Relaxed surfaces of ZrGe2O6 (P-31m)

Miller indices refer to the conventional cell with roughly a = 4.9 Å, c = 4.6 Å. A slab's termination, or an adsorbate's site, needn't be the most stable one. Unless it was free, the lattice is the bulk crystal's, which may come from another functional.

A (0001) slab with Ge2O4 beyond the crystal's formula (10 Ge, 28 O and 4 Zr atoms), relaxed in r2SCAN:
42
Lattice="4.8705 0 0 0 8.436 0 0 0 26.2319" pbc="T T F"
O 3.752 2.159 7.486
O 2.319 8.134 7.469
Ge 2.604 1.202 8.489
Ge 4.737 2.806 8.853
Ge 2.375 7.038 8.858
O 0.933 1.393 9.179
O 0.873 4.106 9.275
O 3.142 5.577 9.308
O 0.824 7.046 9.625
O 3.242 0.012 9.714
O 3.281 2.652 9.839
Zr 2.35 4.315 10.714
Zr 0.055 8.278 10.93
O 1.565 2.727 12.025
O 4.16 4.235 12.045
O 1.756 0.007 12.09
O 4.069 1.464 12.111
O 1.557 5.721 12.093
O 3.961 6.898 12.077
Ge 2.462 1.436 13.05
Ge 0.017 2.845 13.073
Ge 4.854 5.591 13.159
Ge 2.408 7 13.182
O 3.313 2.715 14.139
O 0.802 6.972 14.121
O 3.115 8.429 14.142
O 0.909 1.538 14.155
O 0.711 4.201 14.187
O 3.306 5.709 14.207
Zr 4.816 0.158 15.302
Zr 2.52 4.121 15.518
O 1.589 5.784 16.393
O 1.629 8.424 16.517
O 4.047 1.39 16.607
O 1.729 2.859 16.924
O 3.998 4.33 16.957
O 3.938 7.043 17.053
Ge 2.496 1.398 17.374
Ge 0.134 5.63 17.379
Ge 2.266 7.234 17.743
O 1.119 6.277 18.746
O 2.552 0.302 18.763

A (0001) slab with ZrO2 beyond the crystal's formula (10 Ge, 32 O and 6 Zr atoms), relaxed in r2SCAN:
48
Lattice="4.8705 0 0 0 8.436 0 0 0 28.7379" pbc="T T F"
O 1.775 4.031 8.576
O 0.878 7.122 8.577
O 4.117 1.491 8.652
O 4.169 4.851 8.703
Ge 0.881 5.438 9.047
Zr 3.323 3.205 9.464
Zr 0.007 0.056 9.745
O 1.386 5.751 10.865
O 3.909 6.961 10.912
O 1.738 0.075 10.982
O 4.031 1.571 11.138
O 1.641 2.648 11.072
O 4.211 4.115 11.128
Ge 4.795 5.626 12.034
Ge 2.375 7.049 11.955
Ge 2.474 1.428 12.155
Ge 0.098 2.82 12.179
O 3.209 5.704 12.991
O 0.805 6.983 13
O 0.736 4.278 13.137
O 3.149 8.402 13.089
O 0.903 1.5 13.215
O 3.345 2.709 13.234
Zr 0 0 14.369
Zr 2.435 4.218 14.369
O 1.525 5.727 15.504
O 3.967 6.936 15.523
O 1.721 0.034 15.649
O 4.135 4.158 15.601
O 4.065 1.453 15.738
O 1.661 2.732 15.747
Ge 4.772 5.616 16.559
Ge 2.397 7.008 16.583
Ge 0.076 2.81 16.704
Ge 2.496 1.387 16.783
O 0.66 4.321 17.609
O 0.84 6.865 17.6
O 3.23 5.788 17.666
O 0.962 1.475 17.826
O 3.132 8.361 17.756
O 3.485 2.685 17.873
Zr 4.864 8.38 18.993
Zr 1.548 5.231 19.273
Ge 3.989 2.998 19.691
O 0.702 3.585 20.035
O 0.753 6.945 20.086
O 3.993 1.314 20.161
O 3.096 4.405 20.162

A (0001) slab (12 Ge, 36 O and 6 Zr atoms), relaxed in r2SCAN:
54
Lattice="4.8705 0 0 0 8.436 0 0 0 30.8112" pbc="T T F"
O 2.249 0 7.681
Ge 2.202 1.307 8.955
Ge 2.202 7.129 8.955
O 2.86 2.854 9.307
O 2.86 5.582 9.307
O 0.58 1.403 9.544
O 0.58 7.033 9.544
O 2.984 0 9.994
Zr 2.582 4.218 10.787
Zr 0.02 0 10.863
O 1.57 2.737 12.042
O 4.214 4.218 11.966
O 1.57 5.699 12.042
O 3.972 1.543 12.086
O 3.972 6.893 12.086
O 1.67 0 12.186
Ge 2.436 1.42 13.13
Ge 0.016 2.805 13.099
Ge 0.016 5.631 13.099
Ge 2.436 7.016 13.13
O 3.298 2.767 14.137
O 0.707 4.218 14.119
O 3.298 5.669 14.137
O 3.172 0 14.163
O 0.866 1.516 14.172
O 0.866 6.92 14.172
Zr 0 0 15.406
Zr 2.435 4.218 15.406
O 1.698 0 16.648
O 4.005 1.516 16.639
O 4.005 6.92 16.639
O 1.573 2.767 16.674
O 4.163 4.218 16.692
O 1.573 5.669 16.674
Ge 2.434 1.42 17.681
Ge 4.855 2.805 17.713
Ge 4.855 5.631 17.713
Ge 2.434 7.016 17.681
O 3.2 0 18.625
O 0.899 1.543 18.725
O 0.899 6.893 18.725
O 3.3 2.737 18.769
O 0.657 4.218 18.845
O 3.3 5.699 18.769
Zr 4.85 0 19.948
Zr 2.289 4.218 20.025
O 1.887 0 20.817
O 4.291 1.403 21.267
O 4.291 7.033 21.267
O 2.01 2.854 21.505
O 2.01 5.582 21.505
Ge 2.668 1.307 21.856
Ge 2.668 7.129 21.856
O 2.621 0 23.13

A (0001) slab with Ge2 beyond the crystal's formula (8 Ge, 18 O and 3 Zr atoms), relaxed in r2SCAN:
29
Lattice="4.8705 0 0 -2.4353 4.218 0 0 0 28.7379" pbc="T T F"
Ge 2.435 1.406 7.467
Ge 0 2.812 7.467
O 3.203 0 8.507
O 0.834 1.444 8.507
O -1.602 2.774 8.507
Zr 0 0 9.796
O 1.729 0 11.038
O -0.865 1.498 11.038
O 1.571 2.72 11.038
Ge 2.435 1.406 12.078
Ge 0 2.812 12.078
O 3.154 0 13.115
O 0.858 1.486 13.115
O -1.577 2.732 13.115
Zr 0 0 14.369
O 1.716 0 15.623
O -0.858 1.486 15.623
O 1.577 2.732 15.623
Ge 2.435 1.406 16.66
Ge 0 2.812 16.66
O 3.141 0 17.7
O 0.865 1.498 17.7
O -1.571 2.72 17.7
Zr 0 0 18.942
O 1.667 0 20.23
O -0.834 1.444 20.23
O 1.602 2.774 20.23
Ge 2.435 1.406 21.271
Ge 0 2.812 21.271

A (0001) slab with Ge4O12 beyond the crystal's formula (12 Ge, 36 O and 4 Zr atoms), relaxed in r2SCAN:
52
Lattice="4.8705 0 0 0 8.436 0 0 0 31.2438" pbc="T T F"
O 0.758 6.605 8.267
O 0.331 7.03 9.323
O 3.586 2.321 9.912
O 0.599 4.251 9.946
O 3.298 5.924 9.977
O 2.36 8.421 9.964
Ge 4.803 5.574 10.91
Ge 4.826 2.952 10.969
Ge 2.635 1.341 11.079
Ge 2.53 7.071 11.138
O 1.575 2.638 11.819
O 1.547 5.749 11.966
O 4.146 7.035 12.008
O 4.107 1.453 12.145
O 4.099 4.233 12.106
O 1.812 8.414 12.294
Zr 0.078 0.008 13.348
Zr 2.409 4.241 13.318
O 3.281 5.682 14.545
O 0.885 1.55 14.583
O 3.275 2.764 14.563
O 0.715 4.214 14.582
O 0.869 6.896 14.601
O 3.191 8.427 14.631
Ge 2.441 1.406 15.616
Ge 4.868 2.822 15.617
Ge 0.002 5.614 15.626
Ge 2.43 7.03 15.628
O 1.679 0.009 16.613
O 4.002 1.54 16.642
O 1.59 2.754 16.699
O 4.156 4.222 16.661
O 1.596 5.672 16.681
O 3.986 6.886 16.661
Zr 2.461 4.195 17.926
Zr 4.793 8.428 17.896
O 3.058 0.022 18.949
O 0.771 4.203 19.137
O 0.763 6.984 19.098
O 0.724 1.401 19.236
O 3.324 2.687 19.278
O 3.296 5.798 19.425
Ge 2.34 1.365 20.106
Ge 2.236 7.095 20.165
Ge 0.067 2.862 20.334
Ge 0.044 5.484 20.275
O 2.511 0.015 21.28
O 1.573 2.512 21.266
O 4.272 4.185 21.297
O 1.284 6.115 21.332
O 4.539 1.406 21.921
O 4.113 1.831 22.976
